Relaxed surfaces of CaLa3Rh4O14 (Pmma)

Miller indices refer to the conventional cell with roughly a = 7.3 Å, b = 7.4 Å, c = 10.4 Å. A slab's termination, or an adsorbate's site, needn't be the most stable one. Unless it was free, the lattice is the bulk crystal's, which may come from another functional.

A (011) slab (4 Ca, 12 La, 56 O and 16 Rh atoms, net moment 0.4 μB), relaxed in r2SCAN with the first 36 atoms held:
88
Lattice="7.3139 0 0 0 12.7233 0 0 0 26.184" pbc="T T F"
Ca 3.679 0.071 11.283
Ca 7.292 0.071 11.283
La 1.828 3.121 11.344
Rh 5.485 3.21 11.295
La 0.007 6.419 11.293
La 3.65 6.419 11.293
Rh 1.828 9.627 11.303
La 5.485 9.689 11.278
O 5.485 11.796 11.993
O 1.828 5.314 12.079
O 4.027 2.36 12.347
O 6.944 2.36 12.347
O 0.355 8.743 12.34
O 3.302 8.743 12.34
O 5.485 4.926 12.355
O 1.828 11.288 12.354
O 0.368 0.283 13.831
O 3.288 0.283 13.831
O 1.828 2.838 13.839
O 4.015 6.63 13.845
O 6.956 6.63 13.845
O 5.485 9.214 13.829
La 5.485 11.78 14.218
Rh 3.662 2.179 14.309
Rh 7.309 2.179 14.309
Rh 5.485 5.364 14.323
Rh 0.004 8.543 14.307
Rh 3.652 8.543 14.307
Rh 1.828 11.736 14.269
La 1.828 5.288 14.391
O 5.485 1.543 14.761
O 4.027 4.091 14.781
O 6.944 4.091 14.781
O 1.828 7.899 14.765
O 0.355 10.467 14.764
O 3.302 10.467 14.764
O 1.828 11.249 7.932
O 4.051 2.389 7.984
O 6.92 2.389 7.984
O 5.485 4.905 7.957
O 0.38 8.76 7.961
O 3.277 8.76 7.961
La 5.485 7.462 8.108
La 1.828 1.054 8.213
Rh 3.724 4.237 8.434
Rh 7.247 4.237 8.434
Rh 1.828 7.553 8.412
Rh 0.069 10.615 8.431
Rh 3.588 10.615 8.431
Rh 5.485 1.178 8.453
O 3.972 12.584 8.65
O 6.999 12.584 8.65
O 1.828 3.557 8.745
O 0.297 6.237 8.725
O 3.36 6.237 8.725
O 5.485 9.934 8.699
O 5.485 1.482 10.331
O 3.985 4.105 10.33
O 6.986 4.105 10.33
O 5.485 7.496 10.325
O 1.828 7.873 10.314
O 0.339 10.513 10.322
O 3.318 10.513 10.322
O 1.828 1.029 10.391
O 0.356 2.003 16.207
O 3.301 2.003 16.207
O 5.485 5.79 16.21
O 3.99 8.345 16.23
O 6.981 8.345 16.23
O 1.828 12.137 16.201
O 5.485 11.775 16.559
O 1.828 5.312 16.663
Rh 1.828 1.119 17.325
Ca 3.763 4.341 17.258
Ca 7.208 4.341 17.258
Rh 5.485 7.505 17.334
La 0.036 10.663 17.307
La 3.621 10.663 17.307
La 5.485 1.308 17.403
La 1.828 7.458 17.391
O 5.485 3.321 18.089
O 0.384 0.27 18.205
O 3.273 0.27 18.205
O 1.828 2.7 18.212
O 4.08 6.676 18.219
O 6.891 6.676 18.219
O 5.485 9.192 18.208
O 1.828 9.59 18.174

A (011) slab (4 Ca, 12 La, 56 O and 16 Rh atoms, net moment 0.4 μB), relaxed in r2SCAN with the first 36 atoms held:
88
Lattice="7.3139 0 0 0 12.7233 0 0 0 26.1834" pbc="T T F"
O 4.015 2.356 11.417
O 6.956 2.356 11.417
O 5.485 4.94 11.402
O 0.368 8.732 11.404
O 3.288 8.732 11.404
O 1.828 11.288 11.412
Rh 1.828 7.462 11.841
La 5.485 7.506 11.791
Rh 5.485 1.09 11.896
Rh 0.004 4.269 11.88
Rh 3.652 4.269 11.88
Rh 3.662 10.628 11.881
Rh 7.309 10.628 11.881
La 1.828 1.014 11.964
O 1.828 3.625 12.338
O 0.355 6.193 12.337
O 3.302 6.193 12.337
O 5.485 9.992 12.334
O 4.027 12.54 12.354
O 6.944 12.54 12.354
O 5.485 1.523 13.833
O 4.015 4.078 13.839
O 6.956 4.078 13.839
O 1.828 7.885 13.833
O 0.368 10.457 13.829
O 3.288 10.457 13.829
O 5.485 7.506 14.102
O 1.828 1.02 14.19
Ca 3.679 0.071 14.865
Ca 7.292 0.071 14.865
La 1.828 3.121 14.926
Rh 5.485 3.21 14.878
La 0.007 6.419 14.875
La 3.65 6.419 14.875
Rh 1.828 9.627 14.885
La 5.485 9.689 14.861
O 5.485 10.122 7.949
O 5.485 3.234 8.007
O 1.828 3.631 7.969
O 0.424 6.145 7.96
O 3.233 6.145 7.96
O 4.043 12.546 7.975
O 6.928 12.546 7.975
O 1.828 9.504 8.092
Rh 1.828 5.319 8.843
La 5.485 5.364 8.802
La 1.828 11.513 8.796
La 3.689 2.164 8.865
La 7.282 2.164 8.865
Ca 0.091 8.506 8.912
Ca 3.566 8.506 8.912
Rh 5.485 11.693 8.852
O 5.485 7.516 9.518
O 1.828 1.055 9.623
O 0.335 4.474 9.949
O 3.322 4.474 9.949
O 5.485 0.682 9.974
O 1.828 7.036 9.967
O 4.018 10.805 9.972
O 6.953 10.805 9.972
O 1.828 11.357 15.836
O 5.485 11.792 15.789
O 4.001 2.319 15.863
O 6.97 2.319 15.863
O 5.485 4.968 15.858
O 1.828 5.323 15.857
O 0.332 8.725 15.852
O 3.325 8.725 15.852
O 5.485 9.271 17.431
O 0.314 0.248 17.537
O 3.343 0.248 17.537
O 1.828 2.893 17.479
O 3.953 6.595 17.455
O 7.018 6.595 17.455
Rh 1.828 11.656 17.707
Rh 3.727 2.214 17.759
Rh 7.244 2.214 17.759
Rh 5.485 5.281 17.754
Rh 0.068 8.592 17.751
Rh 3.589 8.592 17.751
La 5.485 11.777 17.968
La 1.828 5.371 18.072
O 4.039 4.075 18.212
O 6.931 4.075 18.212
O 1.828 7.928 18.237
O 0.396 10.446 18.188
O 3.261 10.446 18.188
O 5.485 1.584 18.268

A (101) slab (4 Ca, 12 La, 56 O and 16 Rh atoms, net moment 0.4 μB), relaxed in r2SCAN with the first 36 atoms held:
88
Lattice="7.3742 0 0 0 12.6884 0 0 0 26.103" pbc="T T F"
Ca 0 0.011 11.232
La 1.804 3.118 11.213
La 5.571 3.118 11.213
Rh 3.687 0.031 11.267
Rh 0 6.373 11.266
La 3.687 6.361 11.254
La 1.818 9.631 11.332
La 5.557 9.631 11.332
O 3.687 4.213 11.985
O 0 10.682 12.073
O 2.199 0.852 12.303
O 5.175 0.852 12.303
O 0 4.643 12.289
O 1.485 7.218 12.306
O 5.889 7.218 12.306
O 3.687 11.001 12.299
O 0 0.455 13.81
O 1.487 2.993 13.797
O 5.887 2.993 13.797
O 3.687 6.8 13.81
O 2.194 9.346 13.821
O 5.18 9.346 13.821
Rh 1.82 1.063 14.239
Rh 5.555 1.063 14.239
La 3.687 4.245 14.255
Rh 0 4.259 14.262
Rh 1.83 7.44 14.262
Rh 5.545 7.44 14.262
Ca 0 10.566 14.257
Rh 3.687 10.606 14.263
O 3.687 1.725 14.706
O 1.485 5.523 14.709
O 5.889 5.523 14.709
O 0 8.069 14.706
O 2.199 11.857 14.689
O 5.175 11.857 14.689
O 2.237 0.868 7.94
O 5.137 0.868 7.94
O 0 4.678 7.966
O 1.446 7.199 7.959
O 5.928 7.199 7.959
O 3.687 11.058 7.999
La 3.687 8.511 8.121
Ca 0 2.085 8.19
Rh 3.687 2.061 8.38
Rh 1.76 5.333 8.403
Rh 5.614 5.333 8.403
Rh 0 8.409 8.411
Rh 1.893 11.725 8.405
Rh 5.481 11.725 8.405
O 0 12.352 8.519
O 2.153 3.372 8.659
O 5.221 3.372 8.659
O 3.687 6.016 8.675
O 1.534 9.731 8.671
O 5.84 9.731 8.671
O 3.687 1.762 10.279
O 1.515 5.502 10.295
O 5.859 5.502 10.295
O 0 8.131 10.309
O 3.687 8.515 10.327
O 2.141 11.895 10.291
O 5.233 11.895 10.291
O 0 2.045 10.358
O 1.5 1.294 16.176
O 5.874 1.294 16.176
O 0 3.867 16.179
O 2.188 7.653 16.171
O 5.187 7.653 16.171
O 3.687 10.218 16.186
O 0 10.562 16.491
O 3.687 4.278 16.562
Ca 0 8.446 17.075
La 1.852 11.637 17.208
La 5.522 11.637 17.208
La 3.687 2.084 17.288
Rh 0 2.167 17.279
La 1.795 5.442 17.316
La 5.579 5.442 17.316
Rh 3.687 8.495 17.287
O 0 0.486 18.142
O 0 6.472 18.066
O 3.687 12.682 18.076
O 1.444 2.986 18.176
O 5.931 2.986 18.176
O 3.687 6.804 18.169
O 2.273 9.292 18.167
O 5.102 9.292 18.167

A (010) slab (4 Ca, 12 La, 56 O and 16 Rh atoms, net moment 1.3 μB), relaxed in r2SCAN with the first 30 atoms held:
88
Lattice="7.3139 0 0 0 10.3684 0 0 0 28.9002" pbc="T T F"
O 0.355 1.297 12.994
O 3.302 1.297 12.994
O 4.015 9.071 12.993
O 6.956 9.071 12.993
Rh 1.828 2.618 13.327
La 5.485 2.683 13.311
La 1.828 7.661 13.325
Rh 5.485 7.762 13.337
O 0.368 3.907 13.706
O 3.288 3.907 13.706
O 4.027 6.459 13.701
O 6.944 6.459 13.701
La 0.007 0.009 15.194
La 3.65 0.009 15.194
O 5.485 1.344 15.194
O 1.828 1.809 15.194
O 5.485 4.395 15.194
Rh 3.662 5.175 15.194
Rh 7.309 5.175 15.194
O 1.828 5.984 15.194
O 5.485 8.546 15.194
O 1.828 9.022 15.194
O 0.368 3.907 16.683
O 3.288 3.907 16.683
O 4.027 6.459 16.688
O 6.944 6.459 16.688
Rh 1.828 2.618 17.062
La 5.485 2.683 17.078
La 1.828 7.661 17.064
Rh 5.485 7.762 17.052
O 5.485 1.322 7.667
O 1.828 9.051 7.677
O 5.485 4.684 7.789
O 1.828 5.689 7.767
La 3.658 0.002 7.943
La 7.313 0.002 7.943
O 1.828 1.755 7.926
O 5.485 8.626 7.919
Rh 0.002 5.187 8.074
Rh 3.655 5.187 8.074
O 0.338 3.871 9.42
O 3.319 3.871 9.42
O 3.996 6.503 9.423
O 6.975 6.503 9.423
La 5.485 2.664 9.578
La 1.828 7.706 9.583
Rh 1.828 2.553 9.679
Rh 5.485 7.823 9.677
O 0.323 1.29 10.041
O 3.334 1.29 10.041
O 3.982 9.081 10.043
O 6.988 9.081 10.043
O 1.828 6.412 11.449
O 5.485 0.81 11.485
O 1.828 3.295 11.509
O 5.485 3.947 11.451
O 5.485 7.047 11.514
O 1.828 9.566 11.501
Rh 0.002 10.365 11.536
Rh 3.655 10.365 11.536
Ca 3.675 5.204 11.58
Ca 7.296 5.204 11.58
O 0.357 1.304 17.384
O 3.3 1.304 17.384
O 4.019 9.079 17.377
O 6.952 9.079 17.377
O 1.828 3.498 18.826
O 5.485 6.866 18.821
Rh 0.003 10.366 18.848
Rh 3.654 10.366 18.848
O 5.485 0.842 18.865
O 1.828 9.532 18.861
O 5.485 3.813 19.127
O 1.828 6.553 19.138
Ca 3.659 5.18 19.222
Ca 7.312 5.18 19.222
O 0.393 1.284 20.248
O 3.264 1.284 20.248
O 4.044 9.066 20.24
O 6.926 9.066 20.24
Rh 1.828 2.649 20.504
Rh 5.485 7.713 20.508
La 5.485 2.371 20.762
La 1.828 8.003 20.761
O 0.356 3.65 21.106
O 3.301 3.65 21.106
O 4.022 6.711 21.11
O 6.948 6.711 21.11

A (100) slab (4 Ca, 12 La, 56 O and 16 Rh atoms, net moment 0.7 μB), relaxed in r2SCAN with the first 40 atoms held:
88
Lattice="7.3742 0 0 0 10.3684 0 0 0 30.9945" pbc="T T F"
O 2.199 6.462 12.214
O 5.175 6.462 12.214
O 1.487 9.072 12.2
O 5.887 9.072 12.2
O 0 0.796 13.674
O 3.687 1.346 13.674
La 1.818 2.707 13.674
La 5.557 2.707 13.674
O 0 3.993 13.674
O 3.687 4.384 13.674
O 0 7.006 13.674
Rh 1.82 7.75 13.674
Rh 5.555 7.75 13.674
O 3.687 8.56 13.674
O 2.199 6.462 15.134
O 5.175 6.462 15.134
O 1.487 9.072 15.148
O 5.887 9.072 15.148
Rh 0 0.007 15.498
Ca 0 5.158 15.524
Rh 3.687 5.193 15.507
La 3.687 10.359 15.495
O 1.485 1.297 15.861
O 5.889 1.297 15.861
O 2.194 3.909 15.872
O 5.18 3.909 15.872
O 3.687 1.822 17.331
Rh 1.83 2.606 17.331
Rh 5.545 2.606 17.331
O 0 3.376 17.331
O 3.687 5.974 17.331
O 0 6.383 17.331
La 1.804 7.685 17.331
La 5.571 7.685 17.331
O 3.687 9.025 17.331
O 0 9.551 17.331
O 1.485 1.297 18.801
O 5.889 1.297 18.801
O 2.194 3.909 18.79
O 5.18 3.909 18.79
O 2.21 6.319 7.914
O 5.164 6.319 7.914
Ca 0 4.912 8.329
Rh 3.687 5.27 8.4
O 2.244 3.889 8.681
O 5.13 3.889 8.681
O 0 3.275 9.901
O 0 6.361 9.941
O 3.687 9.046 9.884
La 1.809 7.775 9.957
La 5.566 7.775 9.957
Rh 1.895 2.727 10.14
Rh 5.479 2.727 10.14
O 3.687 6.058 10.12
O 0 9.499 10.082
O 3.687 2.023 10.21
O 1.501 1.294 11.489
O 5.873 1.294 11.489
O 2.122 3.998 11.536
O 5.252 3.998 11.536
La 3.687 0 11.724
Rh 0 10.335 11.828
Rh 3.687 5.204 11.876
Ca 0 5.331 11.917
Rh 0 0.012 19.128
La 3.687 0.087 19.143
Ca 0 5.153 19.193
Rh 3.687 5.151 19.18
O 1.535 9.125 19.437
O 5.839 9.125 19.437
O 2.189 6.435 19.538
O 5.186 6.435 19.538
O 0 7.117 20.8
O 0 0.884 20.881
Rh 1.754 7.859 20.858
Rh 5.62 7.859 20.858
La 1.836 2.761 21.045
La 5.538 2.761 21.045
O 3.687 4.296 20.968
O 3.687 8.578 21.046
O 0 3.957 21.09
O 3.687 1.209 21.169
O 1.421 9.069 22.329
O 5.953 9.069 22.329
Rh 0 0.089 22.595
La 3.687 10.143 22.83
O 1.522 1.152 23.09
O 5.852 1.152 23.09
